Relaxed structures: Cmcm TiSi2(010) on R-3c ScBO3(10-14)

6 cells of TiSi2(010) on 2 of ScBO3(10-14), with [10-1] along [1-210]; the film is strained by −0.2% and −5.0% in the plane and +1.6% along its normal. The learned potential PET-MAD placed the film on the substrate, for up to three pairs of terminations. DFT then relaxed up to 6 Å on each side of the interface, with the rest of the substrate held and the rest of the film rigid, and the same atoms of each slab alone.

The strained slab of Cmcm TiSi2(010) alone (48 Si and 24 Ti atoms), relaxed in r2SCAN+rVV10:
72
Lattice="4.7643 0 0 0 14.9823 0 0 0 25.6" pbc="T T F"
Si 3.905 1.889 6.294
Si 3.905 6.883 6.295
Si 3.904 11.877 6.296
Ti 1.522 1.89 6.915
Ti 3.904 4.386 6.852
Ti 1.523 6.884 6.915
Ti 3.904 9.38 6.853
Ti 1.522 11.878 6.915
Ti 3.904 14.374 6.852
Si 1.522 4.387 7.472
Si 1.522 9.381 7.472
Si 1.522 14.375 7.472
Si 0.176 0.789 8.789
Si 2.867 2.991 8.79
Si 0.176 5.783 8.789
Si 2.867 7.985 8.791
Si 0.176 10.777 8.79
Si 2.867 12.979 8.79
Ti 2.632 0.569 9.68
Ti 0.411 3.211 9.68
Ti 2.632 5.563 9.68
Ti 0.411 8.205 9.68
Ti 2.632 10.557 9.68
Ti 0.411 13.199 9.68
Si 3.904 4.387 11.645
Si 3.904 9.381 11.645
Si 3.904 14.375 11.645
Si 1.521 1.89 11.658
Si 3.904 1.89 11.656
Si 1.521 4.387 11.686
Si 1.521 6.884 11.658
Si 3.904 6.884 11.656
Si 1.521 9.381 11.686
Si 1.521 11.878 11.658
Si 3.904 11.878 11.656
Si 1.521 14.375 11.686
Ti 0.33 0.642 13.687
Ti 2.712 3.139 13.687
Ti 0.33 5.636 13.687
Ti 2.712 8.133 13.687
Ti 0.33 10.63 13.687
Ti 2.712 13.127 13.687
Si 2.712 0.641 14.336
Si 0.33 3.138 14.336
Si 2.712 5.635 14.336
Si 0.33 8.132 14.336
Si 2.712 10.629 14.336
Si 0.33 13.126 14.336
Si 1.521 1.89 15.967
Si 3.903 4.387 15.967
Si 1.521 6.884 15.967
Si 3.903 9.381 15.967
Si 1.521 11.878 15.967
Si 3.903 14.375 15.967
Ti 3.904 1.889 16.504
Ti 1.522 4.386 16.504
Ti 3.904 6.883 16.504
Ti 1.522 9.38 16.504
Ti 3.904 11.877 16.504
Ti 1.522 14.374 16.504
Si 0.331 0.642 18.553
Si 2.715 0.639 18.559
Si 0.333 3.136 18.559
Si 2.713 3.139 18.553
Si 0.331 5.636 18.553
Si 2.715 5.633 18.559
Si 0.333 8.13 18.559
Si 2.713 8.133 18.553
Si 0.331 10.63 18.553
Si 2.715 10.627 18.559
Si 0.333 13.124 18.559
Si 2.713 13.127 18.553

The interface (28 B, 84 O, 28 Sc, 48 Si and 24 Ti atoms), relaxed in r2SCAN+rVV10:
212
Lattice="4.7643 0 0 0 14.9823 0 0 0 46.08" pbc="T T F"
O 3.188 1.545 6.94
O 1.574 5.293 6.939
O 3.188 9.036 6.94
O 1.574 12.784 6.939
O 1.028 2.392 7.58
B 2.42 2.403 7.642
B 2.342 6.149 7.642
O 3.733 6.137 7.58
O 1.028 9.883 7.58
B 2.42 9.894 7.642
B 2.342 13.64 7.642
O 3.733 13.628 7.58
Sc 4.68 0.556 7.786
Sc 0.082 4.303 7.784
Sc 4.68 8.047 7.786
Sc 0.082 11.794 7.784
O 3.041 3.332 8.496
O 1.72 7.076 8.497
O 3.041 10.823 8.496
O 1.72 14.567 8.497
O 4.08 0.821 9.716
O 0.682 4.567 9.716
O 4.08 8.312 9.716
O 0.682 12.058 9.716
B 0.011 1.711 10.512
O 1.382 1.714 10.489
Sc 2.408 3.569 10.475
O 3.379 5.46 10.488
B 4.75 5.457 10.511
Sc 2.353 7.315 10.475
B 0.011 9.202 10.512
O 1.382 9.205 10.489
Sc 2.408 11.06 10.475
B 4.75 12.948 10.511
O 3.379 12.951 10.488
Sc 2.353 14.806 10.475
O 4.08 2.585 11.307
O 0.68 6.331 11.307
O 4.08 10.076 11.307
O 0.68 13.822 11.307
O 3.072 0.112 12.476
O 1.692 3.858 12.476
O 3.072 7.603 12.476
O 1.692 11.349 12.476
O 1.003 0.989 13.287
B 2.382 0.989 13.287
Sc 0 2.862 13.287
B 2.382 4.735 13.287
O 3.761 4.735 13.287
Sc 0 6.608 13.287
O 1.003 8.481 13.287
B 2.382 8.481 13.287
Sc 0 10.353 13.287
B 2.382 12.226 13.287
O 3.761 12.226 13.287
Sc 0 14.099 13.287
O 3.072 1.867 14.098
O 1.692 5.612 14.098
O 3.072 9.358 14.098
O 1.692 13.103 14.098
O 0.69 3.142 15.277
O 4.075 6.888 15.277
O 0.69 10.633 15.277
O 4.075 14.379 15.277
B 0 0.274 16.088
O 1.379 0.274 16.088
Sc 2.382 2.147 16.088
B 0 4.019 16.088
O 3.385 4.019 16.088
Sc 2.382 5.892 16.088
B 0 7.765 16.088
O 1.379 7.765 16.088
Sc 2.382 9.638 16.088
B 0 11.511 16.088
O 3.385 11.511 16.088
Sc 2.382 13.383 16.088
O 4.075 1.151 16.898
O 0.69 4.897 16.898
O 4.075 8.642 16.898
O 0.69 12.388 16.898
O 1.692 2.427 18.078
O 3.072 6.172 18.078
O 1.692 9.918 18.078
O 3.072 13.663 18.078
Sc 0 1.431 18.888
B 2.382 3.304 18.888
O 3.761 3.304 18.888
Sc 0 5.177 18.888
O 1.003 7.049 18.888
B 2.382 7.049 18.888
Sc 0 8.922 18.888
B 2.382 10.795 18.888
O 3.761 10.795 18.888
Sc 0 12.668 18.888
O 1.003 14.541 18.888
B 2.382 14.541 18.888
O 3.072 0.435 19.699
O 1.692 4.181 19.699
O 3.072 7.927 19.699
O 1.692 11.672 19.699
O 0.727 1.674 20.9
O 4.101 5.489 20.871
O 0.742 9.229 20.896
O 4.091 12.995 20.889
Sc 2.398 4.427 21.61
Sc 2.393 11.907 21.649
Sc 2.436 0.665 21.713
O 3.413 2.548 21.665
B 0.028 2.562 21.695
B 0.042 6.35 21.693
O 1.419 6.333 21.681
Sc 2.427 8.21 21.705
B 0.039 10.094 21.72
O 3.426 10.062 21.675
B 0.026 13.817 21.752
O 1.406 13.797 21.763
O 0.714 3.463 22.482
O 4.142 7.23 22.525
O 0.708 10.976 22.541
O 4.13 14.677 22.611
O 3.111 4.666 23.497
O 3.098 12.115 23.537
O 1.838 8.522 23.729
O 1.837 0.932 23.764
Sc 0.044 3.944 24.449
B 2.557 5.547 24.374
B 2.502 1.923 24.451
O 3.864 1.975 24.467
O 1.226 5.734 24.483
Sc 0.153 7.624 24.504
B 2.462 9.471 24.546
B 2.746 12.944 24.541
Sc 0.129 0.081 24.626
O 3.844 9.47 24.572
Sc 0.083 11.375 24.6
O 1.44 13.214 24.895
O 1.731 2.908 25.076
O 3.517 6.144 25.194
O 1.714 10.39 25.236
O 3.792 13.377 25.303
Si 1.504 3.134 26.873
Si 1.439 13.268 26.895
Si 3.664 5.72 26.974
Si 1.385 8.11 27.139
Si 3.795 0.817 27.293
Si 3.845 10.676 27.456
Ti 1.458 10.669 27.639
Ti 3.809 13.228 27.618
Ti 1.415 0.734 27.798
Ti 3.85 3.272 27.809
Ti 1.325 5.678 27.819
Ti 3.783 8.156 27.849
Si 0.221 9.443 29.739
Si 0.23 11.95 29.672
Si 2.603 11.952 29.675
Si 0.223 14.438 29.705
Si 2.607 14.437 29.717
Si 0.232 1.971 29.772
Si 2.613 1.973 29.772
Si 0.216 4.463 29.788
Si 2.6 4.46 29.763
Si 0.202 6.944 29.788
Si 2.586 6.938 29.782
Si 2.589 9.445 29.759
Ti 3.791 10.714 31.726
Ti 1.414 13.193 31.747
Ti 3.796 0.698 31.752
Ti 1.415 3.206 31.799
Ti 3.786 5.704 31.812
Ti 1.408 8.21 31.785
Si 1.411 0.712 32.382
Si 3.793 3.209 32.382
Si 1.411 5.706 32.382
Si 3.793 8.203 32.382
Si 1.411 10.7 32.382
Si 3.793 13.197 32.382
Si 0.219 1.962 33.99
Si 2.601 4.459 33.99
Si 0.219 6.956 33.99
Si 2.601 9.453 33.99
Si 0.219 11.95 33.99
Si 2.601 14.447 33.99
Ti 2.601 1.961 34.584
Ti 0.219 4.458 34.584
Ti 2.601 6.955 34.584
Ti 0.219 9.452 34.584
Ti 2.601 11.949 34.584
Ti 0.219 14.446 34.584
Si 1.413 0.716 36.6
Si 3.795 0.715 36.594
Si 1.413 3.212 36.594
Si 3.795 3.213 36.6
Si 1.413 5.71 36.6
Si 3.795 5.709 36.594
Si 1.413 8.206 36.594
Si 3.795 8.207 36.6
Si 1.413 10.704 36.6
Si 3.795 10.703 36.594
Si 1.413 13.2 36.594
Si 3.795 13.201 36.6
Ti 0.217 1.962 38.568
Ti 2.599 4.458 38.568
Ti 0.217 6.955 38.568
Ti 2.599 9.453 38.568
Ti 0.217 11.95 38.568
Ti 2.599 14.447 38.568
Si 2.599 1.961 39.225
Si 0.217 4.458 39.225
Si 2.599 6.955 39.225
Si 0.217 9.452 39.225
Si 2.599 11.949 39.225
Si 0.217 14.446 39.225

The strained slab of Cmcm TiSi2(010) alone (48 Si and 24 Ti atoms), relaxed in r2SCAN+rVV10:
72
Lattice="4.7643 0 0 0 14.9823 0 0 0 25.6" pbc="T T F"
Si 3.812 0.745 6.773
Si 1.431 3.242 6.773
Si 3.812 5.739 6.774
Si 1.43 8.236 6.773
Si 3.813 10.733 6.773
Si 1.43 13.23 6.773
Ti 1.431 0.745 7.399
Ti 3.813 3.242 7.399
Ti 1.43 5.739 7.399
Ti 3.813 8.236 7.399
Ti 1.431 10.733 7.399
Ti 3.813 13.23 7.399
Si 0.238 1.993 9.376
Si 2.621 1.994 9.373
Si 0.238 4.492 9.373
Si 2.621 4.491 9.376
Si 0.238 6.988 9.376
Si 2.621 6.989 9.373
Si 0.238 9.486 9.373
Si 2.621 9.485 9.376
Si 0.238 11.982 9.376
Si 2.621 11.983 9.373
Si 0.238 14.48 9.373
Si 2.621 14.479 9.376
Ti 3.81 0.746 11.388
Ti 1.428 3.243 11.387
Ti 3.81 5.74 11.388
Ti 1.428 8.237 11.387
Ti 3.81 10.734 11.388
Ti 1.428 13.231 11.387
Si 1.428 0.745 12.004
Si 3.81 3.242 12.004
Si 1.428 5.739 12.004
Si 3.81 8.236 12.004
Si 1.428 10.733 12.004
Si 3.81 13.23 12.004
Si 0.237 1.996 13.612
Si 2.619 4.493 13.612
Si 0.237 6.99 13.612
Si 2.619 9.487 13.612
Si 0.237 11.984 13.612
Si 2.619 14.481 13.612
Ti 2.619 1.994 14.206
Ti 0.237 4.491 14.206
Ti 2.619 6.988 14.206
Ti 0.237 9.486 14.206
Ti 2.619 11.983 14.206
Ti 0.237 14.48 14.206
Si 1.43 0.75 16.222
Si 3.812 0.748 16.216
Si 1.43 3.245 16.216
Si 3.812 3.247 16.222
Si 1.43 5.744 16.222
Si 3.812 5.742 16.216
Si 1.43 8.239 16.216
Si 3.812 8.241 16.222
Si 1.43 10.738 16.222
Si 3.812 10.736 16.216
Si 1.43 13.233 16.216
Si 3.812 13.235 16.222
Ti 0.234 1.995 18.19
Ti 2.616 4.492 18.19
Ti 0.234 6.989 18.19
Ti 2.616 9.486 18.19
Ti 0.234 11.983 18.19
Ti 2.616 14.48 18.19
Si 2.617 1.995 18.847
Si 0.234 4.492 18.847
Si 2.617 6.989 18.847
Si 0.234 9.486 18.847
Si 2.617 11.983 18.847
Si 0.234 14.48 18.847

The interface (28 B, 84 O, 28 Sc, 48 Si and 24 Ti atoms), relaxed in r2SCAN+rVV10:
212
Lattice="4.7643 0 0 0 14.9823 0 0 0 46.08" pbc="T T F"
O 3.188 1.545 7.093
O 1.574 5.293 7.091
O 3.188 9.036 7.093
O 1.574 12.784 7.091
O 1.028 2.392 7.733
O 3.733 6.137 7.732
O 1.028 9.883 7.733
O 3.733 13.628 7.732
B 2.42 2.403 7.795
B 2.342 6.149 7.795
B 2.42 9.894 7.795
B 2.342 13.64 7.795
Sc 4.68 0.556 7.938
Sc 0.082 4.303 7.936
Sc 4.68 8.047 7.938
Sc 0.082 11.794 7.936
O 3.041 3.332 8.648
O 1.72 7.076 8.65
O 3.041 10.823 8.648
O 1.72 14.567 8.65
O 4.08 0.821 9.868
O 0.682 4.567 9.868
O 4.08 8.312 9.868
O 0.682 12.058 9.868
O 1.382 1.714 10.641
Sc 2.408 3.569 10.627
O 3.379 5.46 10.64
Sc 2.353 7.315 10.628
O 1.382 9.205 10.641
Sc 2.408 11.06 10.627
O 3.379 12.951 10.64
Sc 2.353 14.806 10.628
B 0.011 1.711 10.664
B 4.75 5.457 10.663
B 0.011 9.202 10.664
B 4.75 12.948 10.663
O 4.08 2.585 11.46
O 0.68 6.331 11.459
O 4.08 10.076 11.46
O 0.68 13.822 11.459
O 3.072 0.112 12.629
O 1.692 3.858 12.629
O 3.072 7.603 12.629
O 1.692 11.349 12.629
O 1.003 0.989 13.44
B 2.382 0.989 13.44
Sc 0 2.862 13.44
B 2.382 4.735 13.44
O 3.761 4.735 13.44
Sc 0 6.608 13.44
O 1.003 8.481 13.44
B 2.382 8.481 13.44
Sc 0 10.353 13.44
B 2.382 12.226 13.44
O 3.761 12.226 13.44
Sc 0 14.099 13.44
O 3.072 1.867 14.251
O 1.692 5.612 14.251
O 3.072 9.358 14.251
O 1.692 13.103 14.251
O 0.69 3.142 15.43
O 4.075 6.888 15.43
O 0.69 10.633 15.43
O 4.075 14.379 15.43
B 0 0.274 16.24
O 1.379 0.274 16.24
Sc 2.382 2.147 16.24
B 0 4.019 16.24
O 3.385 4.019 16.24
Sc 2.382 5.892 16.24
B 0 7.765 16.24
O 1.379 7.765 16.24
Sc 2.382 9.638 16.24
B 0 11.511 16.24
O 3.385 11.511 16.24
Sc 2.382 13.383 16.24
O 4.075 1.151 17.051
O 0.69 4.897 17.051
O 4.075 8.642 17.051
O 0.69 12.388 17.051
O 1.692 2.427 18.23
O 3.072 6.172 18.23
O 1.692 9.918 18.23
O 3.072 13.663 18.23
Sc 0 1.431 19.041
B 2.382 3.304 19.041
O 3.761 3.304 19.041
Sc 0 5.177 19.041
O 1.003 7.049 19.041
B 2.382 7.049 19.041
Sc 0 8.922 19.041
B 2.382 10.795 19.041
O 3.761 10.795 19.041
Sc 0 12.668 19.041
O 1.003 14.541 19.041
B 2.382 14.541 19.041
O 3.072 0.435 19.851
O 1.692 4.181 19.851
O 3.072 7.927 19.851
O 1.692 11.672 19.851
O 4.093 5.485 21.044
O 4.086 12.986 21.04
O 0.727 1.678 21.054
O 0.73 9.197 21.052
O 3.418 2.563 21.816
Sc 2.395 4.442 21.779
O 1.407 6.336 21.835
O 3.413 10.058 21.805
Sc 2.372 11.917 21.769
O 1.402 13.823 21.845
Sc 2.438 0.677 21.871
B 0.031 2.561 21.855
B 0.028 6.343 21.883
Sc 2.429 8.19 21.87
B 0.026 10.069 21.864
B 0.023 13.824 21.89
O 0.725 3.442 22.665
O 4.118 7.193 22.738
O 0.706 10.95 22.683
O 4.124 14.668 22.765
O 3.121 12.11 23.642
O 3.128 4.628 23.698
O 1.814 0.978 23.924
O 1.766 8.518 23.903
O 3.874 1.954 24.601
Sc 0.057 3.872 24.617
B 2.519 5.476 24.574
O 1.19 5.696 24.553
B 2.47 9.428 24.641
O 3.829 9.461 24.581
B 2.547 12.887 24.594
O 1.239 13.182 24.615
B 2.514 1.895 24.664
Sc 0.003 11.392 24.675
Sc 0.14 0.049 24.794
Sc 0.098 7.578 24.796
O 1.777 2.849 25.408
O 1.753 10.406 25.404
O 3.427 6.025 25.499
O 3.534 13.237 25.545
Si 1.577 3.113 27.176
Si 1.65 10.381 27.202
Si 3.705 5.694 27.254
Si 1.368 7.974 27.341
Si 3.666 13.324 27.334
Si 1.518 0.485 27.429
Si 3.926 0.697 27.483
Si 4.019 3.296 27.527
Si 3.765 8.242 27.537
Si 4.024 10.681 27.486
Si 1.267 5.479 27.598
Si 1.253 13.106 27.643
Ti 2.665 1.918 29.389
Ti 2.598 6.874 29.428
Ti 2.67 11.876 29.386
Ti 0.296 9.363 29.477
Ti 0.248 14.437 29.588
Ti 0.23 4.393 29.656
Si 0.28 1.925 30.088
Si 2.616 4.391 30.099
Si 0.222 6.875 30.07
Si 2.675 9.387 30.08
Si 0.283 11.903 30.081
Si 2.63 14.386 30.086
Si 1.453 0.667 31.713
Si 3.831 3.15 31.716
Si 1.44 5.652 31.709
Si 3.836 8.136 31.701
Si 1.456 10.637 31.695
Si 3.831 13.134 31.707
Ti 3.832 0.653 32.331
Ti 1.45 3.15 32.331
Ti 3.832 5.647 32.331
Ti 1.45 8.144 32.331
Ti 3.832 10.641 32.331
Ti 1.45 13.138 32.331
Si 0.26 1.902 34.322
Si 2.641 1.901 34.331
Si 0.259 4.398 34.331
Si 2.642 4.399 34.322
Si 0.26 6.896 34.322
Si 2.641 6.895 34.331
Si 0.259 9.392 34.331
Si 2.642 9.393 34.322
Si 0.26 11.89 34.322
Si 2.641 11.889 34.331
Si 0.259 14.386 34.331
Si 2.642 14.387 34.322
Ti 1.448 0.652 36.286
Ti 3.83 3.149 36.286
Ti 1.448 5.646 36.286
Ti 3.83 8.143 36.286
Ti 1.448 10.64 36.286
Ti 3.83 13.137 36.286
Si 3.83 0.651 37.023
Si 1.448 3.148 37.023
Si 3.83 5.645 37.023
Si 1.448 8.142 37.023
Si 3.83 10.639 37.023
Si 1.448 13.136 37.023
Si 2.635 1.899 38.766
Si 0.253 4.396 38.766
Si 2.635 6.893 38.766
Si 0.253 9.39 38.766
Si 2.635 11.887 38.766
Si 0.253 14.384 38.766
Ti 0.255 1.898 38.983
Ti 2.637 4.395 38.983
Ti 0.255 6.892 38.983
Ti 2.637 9.389 38.983
Ti 0.255 11.887 38.983
Ti 2.637 14.384 38.983

The strained slab of Cmcm TiSi2(010) alone (48 Si and 24 Ti atoms), relaxed in r2SCAN+rVV10:
72
Lattice="4.7643 0 0 0 14.9823 0 0 0 25.6" pbc="T T F"
Si 1.411 0.649 6.97
Si 3.793 0.649 7.003
Si 1.411 3.147 7.003
Si 3.793 3.147 6.97
Si 1.411 5.644 6.97
Si 3.794 5.644 7.003
Si 1.411 8.14 7.003
Si 3.794 8.14 6.97
Si 1.411 10.637 6.969
Si 3.794 10.637 7.004
Si 1.411 13.134 7.003
Si 3.794 13.134 6.97
Ti 2.602 1.898 9.113
Ti 0.22 4.395 9.113
Ti 2.602 6.892 9.113
Ti 0.22 9.389 9.113
Ti 2.602 11.886 9.113
Ti 0.22 14.383 9.113
Si 0.22 1.898 9.596
Si 2.602 4.395 9.596
Si 0.22 6.892 9.596
Si 2.602 9.389 9.596
Si 0.22 11.886 9.596
Si 2.602 14.383 9.596
Si 1.411 0.649 11.242
Si 3.793 3.146 11.242
Si 1.411 5.643 11.242
Si 3.793 8.14 11.242
Si 1.411 10.637 11.242
Si 3.793 13.134 11.242
Ti 3.793 0.649 11.908
Ti 1.411 3.146 11.908
Ti 3.793 5.643 11.908
Ti 1.411 8.14 11.908
Ti 3.793 10.637 11.908
Ti 1.411 13.134 11.908
Si 0.221 1.898 13.899
Si 2.603 1.897 13.908
Si 0.22 4.394 13.908
Si 2.603 4.395 13.899
Si 0.221 6.892 13.899
Si 2.603 6.891 13.908
Si 0.22 9.388 13.908
Si 2.603 9.389 13.899
Si 0.221 11.886 13.899
Si 2.603 11.885 13.908
Si 0.22 14.382 13.908
Si 2.603 14.383 13.899
Ti 1.409 0.648 15.863
Ti 3.791 3.145 15.863
Ti 1.409 5.642 15.863
Ti 3.791 8.139 15.863
Ti 1.409 10.636 15.863
Ti 3.791 13.133 15.863
Si 3.792 0.647 16.6
Si 1.409 3.144 16.6
Si 3.792 5.641 16.6
Si 1.409 8.138 16.6
Si 3.792 10.635 16.6
Si 1.409 13.132 16.6
Si 2.596 1.895 18.343
Si 0.214 4.392 18.343
Si 2.596 6.889 18.343
Si 0.214 9.386 18.343
Si 2.596 11.883 18.343
Si 0.214 14.38 18.343
Ti 0.216 1.894 18.56
Ti 2.599 4.391 18.56
Ti 0.216 6.889 18.56
Ti 2.599 9.386 18.56
Ti 0.216 11.883 18.56
Ti 2.599 14.38 18.56
